Relaxed point defects in Zn2In2O5 (R3m)

Each is one defect in a periodic cell, named by the atoms that it adds and removes. Nearby atoms may have rearranged, and its site needn't be the most stable one. Unless it was free, the lattice is the bulk crystal's, which may come from another functional.

O in place of one In atom (In17O46Zn18, charge -2, atomic moments summing to 0.9 μB), loosely relaxed in r2SCAN:
81
Lattice="-10.2987 0 0 -5.1494 8.919 0 -1.7165 -0.991 -11.369" pbc="T T T"
Zn -8.613 -0.978 -11.283
Zn -6.884 1.906 -11.308
Zn -10.256 2.005 -11.299
Zn -12.011 4.965 -11.34
Zn -3.434 2.002 -11.237
Zn -5.195 4.978 -11.236
O -13.734 3.997 -10.862
O -8.592 7.548 -10.89
O -5.201 0.924 -10.811
O -6.936 3.843 -10.799
O -10.272 3.956 -10.799
O -15.489 7.021 -10.783
O -12.024 6.982 -10.808
O -8.59 0.99 -10.745
O -11.925 1.073 -10.736
O -8.138 6.316 -10.546
O -3.455 1.981 -8.899
O -12.01 4.965 -8.876
O -5.193 4.963 -8.927
O -13.811 7.863 -8.672
In -5.068 0.788 -8.614
In -8.588 0.973 -8.567
O -10.279 2.092 -8.553
In -13.748 3.984 -8.634
In -6.938 3.967 -8.602
In -10.188 4.142 -8.598
In -15.666 6.961 -8.597
In -11.974 6.972 -8.592
In -12.006 0.989 -8.543
O -6.789 1.921 -8.549
O -8.507 5.148 -8.179
O -10.162 7.745 -8.217
O -7.052 7.947 -8.16
O -13.739 3.976 -6.499
O -8.592 0.967 -6.399
O -5.076 1.032 -6.425
O -12.035 1.149 -6.378
O -6.754 3.913 -6.413
O -10.391 4.008 -6.409
O -15.415 6.846 -6.427
O -12.121 6.866 -6.413
Zn -8.565 5.006 -6.057
Zn -10.277 7.87 -6.061
Zn -6.924 7.93 -6.055
Zn -6.81 1.952 -5.973
Zn -3.444 2.025 -5.877
Zn -10.305 2.06 -5.909
Zn -5.135 4.938 -5.883
Zn -13.771 7.884 -5.901
Zn -12.046 4.958 -5.844
O -8.588 6.94 -5.649
O -6.872 1.959 -3.993
O -8.593 4.783 -4.009
O -10.48 7.983 -4.007
O -6.716 8.023 -4.016
O -10.284 2.012 -3.941
O -3.438 2.035 -3.928
O -12.06 4.937 -3.89
O -5.111 4.93 -3.933
O -13.735 7.921 -3.936
In -8.599 6.934 -3.38
In -8.573 0.997 -2.973
In -5.177 0.975 -3.002
In -1.708 1.003 -2.981
In -6.873 3.935 -3.024
In -5.146 6.949 -2.965
In -10.289 3.963 -2.908
In -12.026 6.94 -2.902
In -3.438 3.962 -2.849
O -3.451 -0.053 -2.063
O -6.896 5.96 -2.051
O -10.258 5.959 -1.963
O -10.282 0.033 -1.924
O -6.891 0.017 -1.874
O -5.18 2.94 -1.908
O -8.551 2.952 -1.885
O -12.008 2.937 -1.85
O -13.772 5.963 -1.847
Zn -3.656 0.07 -0.153
Zn -6.885 5.604 -0.182
Zn -10.072 0.247 -0.042

Zn in place of one O atom (In18O44Zn19, charge +2), relaxed in r2SCAN:
81
Lattice="-10.2987 0 0 -5.1494 8.919 0 -1.7165 -0.991 -11.369" pbc="T T T"
Zn -10.23 1.969 -11.352
Zn -6.798 1.959 -11.358
Zn -12.033 4.885 -11.299
Zn -5.137 4.932 -11.283
Zn -8.526 4.877 -11.241
Zn -13.763 7.892 -11.239
Zn -13.544 2.118 -11.125
Zn -10.565 7.729 -11.056
O -8.496 7.311 -10.916
O -5.086 0.947 -10.843
O -8.523 1.02 -10.771
O -10.332 3.906 -10.76
O -6.79 3.881 -10.775
O -15.499 6.918 -10.782
O -11.875 0.951 -10.737
O -13.717 4.001 -10.692
O -12.175 6.767 -10.648
O -8.55 5.131 -9.058
O -3.299 1.909 -8.766
O -10.305 7.812 -8.835
In -8.357 7.143 -8.704
O -13.84 7.905 -8.732
In -5.089 0.932 -8.647
In -8.553 1.002 -8.627
In -10.241 4.014 -8.621
In -6.872 4.013 -8.605
O -5.139 5.063 -8.623
In -15.688 7.076 -8.583
In -11.948 0.724 -8.519
In -13.758 3.938 -8.517
O -6.792 1.993 -8.429
In -12.1 6.908 -8.448
O -10.337 1.974 -8.326
O -12.011 4.904 -8.24
O -5.082 0.904 -6.479
O -10.153 4.047 -6.452
O -8.563 6.945 -6.534
O -8.499 0.93 -6.444
O -13.792 3.898 -6.367
O -6.878 4.017 -6.448
O -15.472 6.964 -6.416
O -12.012 0.91 -6.259
O -12.017 6.97 -6.316
Zn -10.141 2.049 -6.096
Zn -6.805 1.964 -5.973
Zn -3.486 1.953 -5.914
Zn -11.969 4.909 -5.911
Zn -5.159 4.967 -5.891
Zn -6.9 7.797 -5.86
Zn -8.528 5.012 -5.838
Zn -13.752 7.943 -5.841
Zn -10.277 7.904 -5.84
O -10.128 2.081 -4.107
O -6.789 1.964 -3.995
O -3.403 1.93 -3.939
O -11.984 4.855 -3.923
O -8.52 4.994 -3.894
O -5.124 4.962 -3.928
O -6.892 7.83 -3.925
O -13.74 7.914 -3.888
O -10.258 7.895 -3.887
In -1.539 0.992 -3.645
In -8.496 0.999 -2.98
In -6.814 3.952 -2.954
In -5.139 0.951 -2.885
In -3.397 3.926 -2.908
In -10.237 3.951 -2.929
In -12 6.906 -2.906
In -5.129 6.902 -2.875
In -8.568 6.911 -2.806
O -10.4 0.112 -2.035
O -6.867 -0.017 -1.852
O -8.531 2.948 -1.934
O -5.102 2.942 -1.936
O -13.687 5.909 -1.877
O -10.305 5.886 -1.873
O -11.963 2.795 -1.807
O -6.821 5.949 -1.809
O -3.521 -0.069 -1.721
Zn -2.001 0.971 -1.001
Zn -10.069 0.057 -0.099

Zn in place of one O atom (In18O44Zn19, charge +4), loosely relaxed in r2SCAN:
81
Lattice="-10.2987 0 0 -5.1494 8.919 0 -1.7165 -0.991 -11.369" pbc="T T T"
Zn -11.492 -0.716 -11.289
Zn -5.61 -0.725 -11.255
Zn -8.569 4.424 -11.253
Zn -3.448 2.032 -11.246
Zn -12.074 4.938 -11.229
O -8.575 0.991 -10.757
O -11.91 1.083 -10.798
O -5.251 1.101 -10.795
O -10.323 3.81 -10.799
O -6.766 3.891 -10.769
O -13.812 3.998 -10.791
O -15.32 6.895 -10.767
O -12.165 6.982 -10.789
O -8.588 5.14 -9.123
O -10.143 7.831 -9.108
O -7.018 7.828 -9.107
O -3.426 1.957 -8.907
O -11.994 4.96 -8.932
In -12.021 0.93 -8.616
In -5.139 0.935 -8.623
In -8.588 0.985 -8.609
In -13.72 3.957 -8.603
In -10.258 3.989 -8.618
In -6.91 4.005 -8.619
In -15.499 6.949 -8.602
In -11.966 6.949 -8.609
O -10.32 1.986 -8.306
O -6.849 1.993 -8.346
O -5.155 4.956 -8.3
O -13.734 7.9 -8.323
In -8.583 6.935 -8.147
O -12.096 0.909 -6.46
O -5.075 0.899 -6.481
O -6.998 4.041 -6.46
O -10.279 4.066 -6.472
O -11.911 6.909 -6.459
O -8.592 0.995 -6.38
O -13.655 3.911 -6.435
O -15.564 7 -6.417
Zn -6.879 1.995 -6.081
O -8.603 6.94 -6.133
Zn -10.306 1.982 -6.029
Zn -5.193 4.961 -6.038
Zn -13.744 7.942 -6.033
Zn -3.434 1.96 -5.905
Zn -12 4.95 -5.856
Zn -8.63 4.885 -5.763
Zn -10.377 7.965 -5.771
Zn -6.842 7.98 -5.753
O -6.832 2.002 -4.115
O -10.313 1.984 -4.011
O -5.186 4.929 -4.03
O -13.717 7.943 -4.025
O -3.462 1.939 -3.923
O -11.992 4.96 -3.911
O -8.553 4.966 -3.836
O -6.863 7.941 -3.808
O -10.278 7.984 -3.838
In -8.54 1.025 -3.176
In -6.851 3.901 -3.064
In -5.051 6.877 -3.142
In -5.231 1.057 -3.025
In -1.699 1.107 -3.012
In -10.31 3.963 -2.851
In -3.423 3.964 -2.946
In -12.018 6.935 -2.889
In -8.664 6.899 -2.936
O -6.913 0.063 -1.988
O -8.54 2.908 -2.008
O -5.188 2.983 -1.964
O -13.767 5.951 -1.969
O -12.018 2.964 -1.872
O -10.366 -0.066 -1.751
O -10.308 5.951 -1.842
O -3.209 -0.115 -1.659
O -6.815 6.103 -1.707
Zn -6.75 7.919 -1.098
Zn -6.877 0.036 -0.05
Zn -8.539 2.94 -0.067
Zn -5.181 2.982 -0.018
Zn -13.707 5.937 -0.026

Zn in place of one O atom (In18O44Zn19, charge +3, atomic moments summing to 0.6 μB), loosely relaxed in r2SCAN:
81
Lattice="-10.2987 0 0 -5.1494 8.919 0 -1.7165 -0.991 -11.369" pbc="T T T"
Zn -11.611 -0.783 -11.288
Zn -5.519 -0.784 -11.25
Zn -3.448 2.019 -11.263
Zn -8.558 4.536 -11.257
Zn -12.065 4.939 -11.242
O -8.57 0.993 -10.755
O -11.905 1.069 -10.805
O -5.248 1.08 -10.794
O -10.302 3.822 -10.804
O -6.768 3.89 -10.766
O -13.806 3.994 -10.795
O -15.325 6.906 -10.773
O -12.152 6.986 -10.792
O -8.582 5.111 -9.085
O -10.161 7.842 -9.075
O -6.993 7.842 -9.075
O -3.425 1.957 -8.907
O -11.994 4.958 -8.928
In -12.014 0.941 -8.628
In -5.138 0.942 -8.621
In -8.581 0.986 -8.613
In -13.72 3.954 -8.613
In -10.261 3.982 -8.625
In -6.898 3.995 -8.617
In -15.486 6.947 -8.613
In -11.973 6.945 -8.613
O -10.312 1.985 -8.307
O -6.847 1.99 -8.332
O -5.15 4.955 -8.307
O -13.73 7.905 -8.323
In -8.577 6.934 -8.186
O -12.094 0.916 -6.473
O -5.075 0.903 -6.476
O -6.989 4.036 -6.454
O -10.281 4.062 -6.476
O -11.918 6.908 -6.463
O -8.591 0.993 -6.382
O -13.656 3.911 -6.448
O -15.561 6.998 -6.434
O -8.607 6.938 -6.168
Zn -10.305 1.981 -6.018
Zn -6.881 1.991 -6.05
Zn -5.193 4.966 -6.029
Zn -13.749 7.94 -6.022
Zn -3.43 1.96 -5.904
Zn -12 4.949 -5.867
Zn -8.628 4.892 -5.771
Zn -10.374 7.96 -5.777
Zn -6.846 7.979 -5.771
O -6.829 2.001 -4.087
O -10.317 1.987 -4.01
O -5.177 4.941 -4.027
O -13.722 7.936 -4.02
O -3.455 1.952 -3.93
O -11.994 4.96 -3.924
O -6.874 7.941 -3.851
O -8.563 4.966 -3.847
O -10.285 7.973 -3.849
In -8.553 1.017 -3.147
In -5.084 6.902 -3.099
In -5.208 1.046 -3.007
In -1.701 1.075 -2.997
In -6.85 3.922 -3.046
In -3.424 3.969 -2.954
In -10.311 3.964 -2.864
In -12.02 6.935 -2.898
In -8.641 6.911 -2.932
O -6.909 0.058 -1.983
O -8.544 2.915 -2.004
O -5.182 2.987 -1.96
O -13.762 5.951 -1.965
O -12.018 2.966 -1.883
O -10.309 5.95 -1.852
O -10.396 -0.079 -1.811
O -6.821 6.112 -1.771
O -3.235 -0.098 -1.733
Zn -6.792 7.929 -0.891
Zn -8.537 2.944 -0.063
Zn -6.874 0.038 -0.048
Zn -5.172 2.981 -0.015
Zn -13.71 5.944 -0.022

Zn in place of one In atom (In17O45Zn19, charge -1), relaxed in r2SCAN:
81
Lattice="-10.2987 0 0 -5.1494 8.919 0 -1.7165 -0.991 -11.369" pbc="T T T"
Zn -10.308 1.986 -11.35
Zn -6.861 1.988 -11.351
Zn -3.434 1.973 -11.352
Zn -12.016 4.957 -11.351
Zn -5.16 4.962 -11.351
Zn -13.736 7.924 -11.351
Zn -8.592 5.008 -11.345
Zn -10.264 7.901 -11.344
Zn -6.922 7.898 -11.341
O -8.593 6.936 -10.852
O -12.014 0.985 -10.815
O -8.582 0.994 -10.804
O -5.154 0.988 -10.815
O -13.738 3.961 -10.814
O -10.3 3.962 -10.816
O -6.873 3.964 -10.816
O -15.453 6.943 -10.815
O -12.022 6.939 -10.816
Zn -8.591 6.935 -8.651
In -12.022 0.934 -8.637
In -5.139 0.937 -8.635
In -8.579 0.993 -8.633
O -10.315 1.989 -8.611
O -6.846 1.994 -8.604
O -3.43 1.971 -8.602
In -13.734 3.958 -8.638
In -10.258 3.997 -8.637
In -6.905 4 -8.636
O -12.011 4.954 -8.611
O -5.153 4.958 -8.604
O -8.582 5.064 -8.63
In -15.499 6.955 -8.636
In -11.969 6.952 -8.637
O -13.734 7.911 -8.612
O -10.21 7.872 -8.629
O -6.967 7.866 -8.625
O -8.579 0.996 -6.45
O -12.007 0.987 -6.447
O -5.153 0.987 -6.445
O -13.73 3.968 -6.448
O -10.292 3.965 -6.448
O -6.875 3.969 -6.445
O -12.016 6.946 -6.449
O -8.585 6.943 -6.41
O -15.451 6.95 -6.447
Zn -3.429 1.979 -5.951
Zn -12.007 4.963 -5.95
Zn -8.585 5.012 -5.958
Zn -5.154 4.965 -5.951
Zn -10.258 7.907 -5.958
Zn -6.912 7.908 -5.955
Zn -10.301 1.989 -5.941
Zn -6.858 1.992 -5.939
Zn -13.731 7.929 -5.941
O -10.295 1.985 -3.979
O -6.863 1.984 -3.976
O -3.427 1.986 -3.986
O -8.581 4.95 -3.979
O -12.011 4.957 -3.985
O -5.143 4.957 -3.986
O -13.727 7.93 -3.978
O -10.305 7.932 -3.979
O -6.856 7.933 -3.978
In -8.578 0.991 -2.96
In -5.144 0.989 -2.967
In -1.711 0.987 -2.966
In -10.291 3.965 -2.97
In -6.863 3.966 -2.967
In -3.427 3.964 -2.973
In -12.008 6.939 -2.97
In -8.577 6.939 -2.979
In -5.147 6.94 -2.967
O -10.286 0.002 -1.942
O -6.862 0 -1.937
O -3.434 0.003 -1.947
O -12.009 2.973 -1.941
O -8.576 2.97 -1.937
O -5.141 2.973 -1.941
O -13.724 5.944 -1.941
O -10.295 5.943 -1.939
O -6.86 5.938 -1.947

In in place of one O atom (In19O44Zn18, charge +1), loosely relaxed in r2SCAN:
81
Lattice="-10.2987 0 0 -5.1494 8.919 0 -1.7165 -0.991 -11.369" pbc="T T T"
Zn -11.474 -0.675 -11.347
Zn -5.649 -0.708 -11.295
Zn -3.433 2.01 -11.291
Zn -8.586 4.376 -11.294
Zn -12.07 4.919 -11.272
Zn -5.13 4.929 -11.287
O -8.572 0.988 -10.758
O -11.931 1.097 -10.792
O -5.215 1.095 -10.799
O -10.349 3.81 -10.816
O -6.81 3.831 -10.806
O -13.76 3.941 -10.834
O -15.317 6.959 -10.802
O -12.168 6.969 -10.819
O -8.592 5.103 -9.089
O -10.186 7.851 -9.048
O -6.999 7.857 -8.991
O -12.003 4.961 -8.94
O -3.431 1.967 -8.771
O -5.173 4.967 -8.822
In -12.016 0.943 -8.595
In -5.143 0.936 -8.606
In -8.582 0.992 -8.597
In -13.733 3.971 -8.615
In -10.266 3.993 -8.615
In -6.919 3.995 -8.612
In -11.981 6.947 -8.615
In -15.498 6.96 -8.6
O -10.315 1.994 -8.293
O -6.843 1.994 -8.308
O -13.736 7.908 -8.301
In -8.603 6.921 -8.178
O -13.722 3.983 -6.452
O -6.897 4.074 -6.454
O -11.921 6.904 -6.454
O -12.072 0.923 -6.417
O -5.072 0.913 -6.447
O -10.281 4.068 -6.45
O -15.539 6.923 -6.425
O -8.582 0.993 -6.35
Zn -6.854 1.991 -6.052
O -8.583 6.936 -6.142
Zn -10.298 1.993 -6.007
Zn -13.726 7.929 -6.012
Zn -3.43 1.985 -5.916
Zn -12.001 4.968 -5.855
Zn -5.158 4.966 -5.912
Zn -8.593 4.884 -5.8
Zn -10.367 7.957 -5.806
Zn -6.819 7.958 -5.78
O -6.822 2.01 -4.087
O -10.309 2.005 -4.012
O -3.449 1.988 -3.953
O -13.72 7.907 -4.018
O -8.559 4.942 -3.875
O -5.161 4.945 -3.95
O -12.013 4.959 -3.909
O -10.304 7.95 -3.881
O -6.86 7.932 -3.849
In -8.548 1.008 -3.16
In -5.181 1.023 -3.02
In -1.705 1.07 -3.047
In -6.851 3.918 -3.014
In -8.641 6.906 -2.993
In -5.073 6.908 -3.043
In -10.305 3.959 -2.885
In -3.422 3.972 -2.907
In -12.023 6.933 -2.887
O -6.902 0.056 -1.996
O -8.547 2.909 -1.995
O -5.174 2.954 -1.958
O -10.344 -0.03 -1.866
O -12.012 2.943 -1.899
O -10.29 5.948 -1.881
O -13.752 5.96 -1.898
O -3.348 -0.032 -1.826
O -6.85 6.048 -1.817
In -6.833 7.95 -0.571
Zn -6.874 0.049 -0.058
Zn -8.541 2.941 -0.057
Zn -5.168 2.945 -0.016

In in place of one O atom (In19O44Zn18, charge +3), loosely relaxed in r2SCAN:
81
Lattice="-10.2987 0 0 -5.1494 8.919 0 -1.7165 -0.991 -11.369" pbc="T T T"
Zn -15.424 4.942 -11.356
Zn -11.478 -0.682 -11.336
Zn -5.637 -0.705 -11.286
Zn -3.444 2.022 -11.295
Zn -8.568 4.384 -11.287
Zn -12.065 4.928 -11.253
O -11.923 1.1 -10.788
O -5.231 1.103 -10.786
O -10.32 3.803 -10.794
O -6.784 3.86 -10.78
O -13.786 3.964 -10.817
O -15.316 6.938 -10.785
O -12.168 6.99 -10.794
O -8.567 0.995 -10.749
O -11.994 4.962 -8.955
O -8.588 5.083 -9.037
O -10.189 7.856 -9.03
O -6.987 7.859 -9.019
O -3.425 1.965 -8.793
In -12.014 0.945 -8.603
In -5.141 0.948 -8.608
In -8.58 0.989 -8.6
In -13.719 3.965 -8.62
In -10.272 3.978 -8.611
In -6.899 3.988 -8.61
O -5.155 4.966 -8.583
In -11.986 6.944 -8.609
In -15.488 6.962 -8.604
O -10.31 1.983 -8.296
O -6.849 1.988 -8.319
O -13.733 7.911 -8.304
In -8.587 6.93 -8.205
O -5.078 0.909 -6.462
O -13.693 3.962 -6.456
O -10.284 4.064 -6.465
O -6.929 4.055 -6.456
O -11.92 6.902 -6.464
O -12.077 0.915 -6.44
O -8.584 0.994 -6.368
O -15.55 6.95 -6.433
O -8.596 6.931 -6.179
Zn -10.298 1.982 -6.002
Zn -6.863 1.988 -6.046
Zn -5.165 4.964 -5.971
Zn -13.738 7.935 -6.01
Zn -3.428 1.976 -5.917
Zn -11.999 4.963 -5.854
Zn -8.602 4.882 -5.793
Zn -10.369 7.957 -5.802
Zn -6.832 7.956 -5.777
O -6.824 2.001 -4.086
O -10.31 1.995 -4.011
O -3.45 1.977 -3.957
O -5.167 4.941 -3.994
O -13.725 7.92 -4.02
O -8.571 4.947 -3.87
O -12 4.96 -3.915
O -10.304 7.95 -3.878
O -6.872 7.933 -3.851
In -8.548 1.01 -3.157
In -5.083 6.902 -3.075
In -5.184 1.025 -3.02
In -1.708 1.071 -3.04
In -6.85 3.919 -3.039
In -8.646 6.904 -2.976
In -10.308 3.958 -2.875
In -3.424 3.97 -2.944
In -12.022 6.933 -2.894
O -6.904 0.057 -1.991
O -8.543 2.907 -1.999
O -5.176 2.967 -1.969
O -12.017 2.949 -1.899
O -10.294 5.949 -1.859
O -13.758 5.956 -1.941
O -10.37 -0.051 -1.843
O -3.332 -0.043 -1.808
O -6.84 6.059 -1.805
In -6.834 7.945 -0.587
Zn -6.874 0.045 -0.059
Zn -8.539 2.941 -0.065
Zn -5.164 2.973 -0.037

In in place of one O atom (In19O44Zn18, charge +5), loosely relaxed in r2SCAN:
81
Lattice="-10.2987 0 0 -5.1494 8.919 0 -1.7165 -0.991 -11.369" pbc="T T T"
Zn -3.501 2.069 -11.277
Zn -5.656 -0.678 -11.191
Zn -8.57 4.353 -11.203
Zn -12.083 4.924 -11.21
O -11.847 1.006 -10.904
O -15.304 6.905 -10.872
O -8.6 0.969 -10.787
O -5.291 1.138 -10.772
O -10.343 3.814 -10.791
O -13.812 4.01 -10.782
O -12.121 6.944 -10.769
O -6.757 3.864 -10.741
O -7.287 7.637 -9.49
O -8.627 5.093 -9.084
O -10.183 7.839 -9.06
O -3.402 1.929 -9.016
O -12.007 4.946 -8.903
In -12.05 0.792 -8.771
In -15.608 6.938 -8.755
In -8.628 0.947 -8.615
In -5.134 0.954 -8.594
In -13.732 3.926 -8.589
In -10.295 3.934 -8.588
In -6.924 3.985 -8.588
In -12.003 6.934 -8.562
O -13.812 7.848 -8.38
O -10.394 1.917 -8.335
O -6.89 1.963 -8.322
O -5.165 4.96 -8.33
In -8.641 6.893 -8.092
O -1.89 0.802 -6.603
O -5.399 7.024 -6.563
O -5.093 0.888 -6.459
O -8.649 0.954 -6.377
O -13.682 3.892 -6.427
O -10.284 4.032 -6.447
O -7.024 4.046 -6.432
O -11.936 6.913 -6.425
Zn -10.379 1.934 -6.064
Zn -6.925 1.977 -6.135
O -8.654 6.913 -6.096
Zn -13.828 7.891 -6.065
Zn -5.235 5.007 -6.05
Zn -3.435 1.933 -5.908
Zn -12.01 4.932 -5.863
Zn -8.654 4.883 -5.694
Zn -10.387 7.956 -5.7
Zn -6.903 7.96 -5.703
O -6.856 1.984 -4.179
O -10.373 1.996 -4.057
O -13.743 7.894 -4.063
O -5.207 4.982 -4.025
O -3.451 1.921 -3.91
O -11.97 4.974 -3.916
O -8.498 5.049 -3.751
O -6.878 7.951 -3.775
O -10.204 8.004 -3.746
In -8.588 1.008 -3.354
In -6.852 3.861 -3.155
In -5.274 1.083 -3.077
In -3.419 3.976 -2.985
In -5.082 6.913 -3.039
In -1.693 1.088 -2.946
In -10.302 3.989 -2.863
In -12.003 6.94 -2.899
In -8.548 6.973 -2.709
O -8.553 2.866 -2.062
O -6.979 0.084 -1.999
O -5.217 2.989 -2.002
O -13.749 5.942 -1.978
O -12.014 2.99 -1.876
O -10.26 -0.007 -1.84
O -10.276 5.977 -1.813
O -2.898 -0.088 -1.388
O -6.666 6.423 -1.414
Zn -9.146 0.567 -0.366
In -6.355 8.193 -0.266
Zn -6.737 -0.001 -0.068
Zn -8.516 3.03 -0.129
Zn -5.2 2.981 -0.052
Zn -3.408 5.883 -0.048

In in place of one O atom (In19O44Zn18, charge -1), loosely relaxed in r2SCAN:
81
Lattice="-10.2987 0 0 -5.1494 8.919 0 -1.7165 -0.991 -11.369" pbc="T T T"
Zn -8.574 4.917 -11.363
Zn -5.165 -0.957 -11.309
O -12.031 1.03 -11.306
Zn -12.053 4.933 -11.228
O -8.587 6.908 -11.072
O -15.511 6.962 -10.975
O -10.289 3.9 -10.915
O -12.089 6.96 -10.869
O -8.568 0.973 -10.83
O -5.157 1.086 -10.775
O -13.84 3.919 -10.813
O -6.823 3.93 -10.782
In -12.308 0.676 -9.272
O -12.009 4.899 -8.924
In -15.757 7.01 -8.874
O -10.254 7.876 -8.943
O -8.65 5.027 -8.835
In -8.338 7.074 -8.843
In -8.688 0.943 -8.712
In -10.287 3.829 -8.741
In -12 6.908 -8.69
In -5.134 0.973 -8.607
O -10.595 1.797 -8.635
In -13.76 3.932 -8.633
In -6.898 4.011 -8.617
O -13.805 7.803 -8.456
O -6.939 1.955 -8.347
O -5.136 5.04 -8.326
O -3.343 1.943 -8.238
In -10.834 -0.072 -6.828
O -10.333 4.08 -6.561
O -8.692 6.855 -6.571
O -11.897 6.9 -6.518
O -8.814 0.933 -6.433
O -5.18 0.897 -6.435
O -13.668 4.021 -6.432
O -6.936 4.004 -6.422
Zn -6.859 1.984 -6.035
Zn -3.454 1.997 -6.01
Zn -5.107 4.884 -5.984
Zn -8.671 4.904 -5.936
Zn -12.018 4.982 -5.906
Zn -13.507 7.838 -5.93
Zn -10.251 7.902 -5.862
Zn -10.228 2.352 -5.765
O -15.455 6.921 -5.797
O -11.928 1.236 -5.713
Zn -7.128 7.009 -5.563
O -6.848 1.981 -4.081
O -3.557 2.029 -4.029
O -5.143 4.88 -4.007
O -11.959 4.992 -3.971
O -8.581 5.05 -3.985
O -13.573 7.944 -4.012
O -10.169 2.136 -3.89
O -10.256 7.899 -3.922
O -6.996 7.853 -3.896
In -1.738 1.038 -3.27
In -5.104 6.918 -3.153
In -8.522 1.015 -3.034
In -5.146 1.008 -2.98
In -6.841 3.972 -3.015
In -3.442 3.966 -3.024
In -10.26 4.019 -2.88
In -11.975 6.944 -2.94
In -8.588 6.963 -2.74
O -10.286 -0.014 -2.23
O -12.065 2.977 -2.069
O -6.856 0.038 -1.973
O -8.472 3.001 -2.004
O -6.798 5.905 -1.954
O -13.735 5.956 -2.002
O -3.436 0.092 -1.915
O -5.16 2.974 -1.942
O -10.312 5.941 -1.833
Zn -5.27 8.864 -0.335
Zn -1.829 3.019 -0.154
Zn -6.873 -0.004 -0.05
Zn -8.522 2.984 -0.089
Zn -3.486 5.909 -0.066
Zn -5.14 2.986 -0.015

In in place of one O atom (In19O44Zn18, charge -3), loosely relaxed in r2SCAN:
81
Lattice="-10.2987 0 0 -5.1494 8.919 0 -1.7165 -0.991 -11.369" pbc="T T T"
Zn -5.295 -0.964 -11.351
Zn -8.625 4.873 -11.365
O -12.032 0.764 -11.324
Zn -3.426 1.935 -11.304
Zn -12.058 4.923 -11.255
O -15.581 7.024 -11.331
Zn -6.912 1.984 -11.231
O -8.765 6.859 -11.063
O -5.195 1.007 -10.858
O -10.328 3.837 -10.89
O -13.849 3.99 -10.931
O -6.86 3.982 -10.837
O -12.137 6.934 -10.814
O -8.654 0.909 -10.722
In -11.206 -0.55 -9.889
O -3.275 1.973 -8.957
O -11.992 4.862 -8.901
O -8.68 5.04 -8.859
O -10.318 7.914 -8.891
In -8.385 7.121 -8.787
In -5.085 1.013 -8.68
In -10.28 3.759 -8.691
In -13.822 3.985 -8.743
In -6.875 4.107 -8.664
In -8.68 0.97 -8.553
O -10.644 1.697 -8.632
O -6.889 2.027 -8.643
O -5.14 5.221 -8.636
In -12.009 6.87 -8.621
O -13.732 7.857 -8.202
In -2.042 0.759 -7.61
In -15.643 7.078 -7.594
O -13.712 3.968 -6.551
O -5.134 1.017 -6.472
O -10.274 3.979 -6.526
O -6.863 4 -6.464
O -11.843 6.832 -6.459
O -8.814 6.761 -6.523
O -8.533 1.067 -6.384
Zn -6.835 2.036 -5.937
Zn -11.978 4.888 -5.895
Zn -8.626 4.919 -5.899
Zn -7.225 7.709 -5.934
Zn -10.27 7.929 -5.9
Zn -13.405 7.967 -5.904
Zn -10.121 2.135 -5.829
Zn -3.628 2.172 -5.767
Zn -5.108 4.73 -5.826
O -12.013 1.609 -5.681
O -14.93 6.643 -5.663
O -6.99 7.858 -4.084
O -6.79 2.016 -3.985
O -11.978 4.941 -3.953
O -10.246 7.936 -3.954
O -13.457 8.048 -3.979
O -10.1 2.124 -3.905
O -3.584 2.077 -3.862
O -5.135 4.743 -3.898
O -8.577 4.964 -3.945
In -1.706 1.075 -3.365
In -5.055 6.886 -3.39
In -8.485 1.023 -2.968
In -5.133 1.001 -2.873
In -10.265 3.998 -2.883
In -6.848 3.964 -2.889
In -11.946 6.933 -2.948
In -8.546 6.946 -2.878
In -3.419 3.963 -2.782
O -10.343 -0.069 -2.431
O -3.379 0.032 -1.964
O -11.993 2.948 -1.957
O -13.743 5.988 -2.045
O -6.799 5.964 -1.983
O -6.787 0.035 -1.93
O -8.491 2.972 -1.922
O -10.273 5.963 -1.873
O -5.187 2.957 -1.798
Zn -5.691 8.741 -0.66
Zn -3.512 6.029 -0.057
Zn -8.613 2.911 -0.003
Zn -12.05 8.875 -0.009
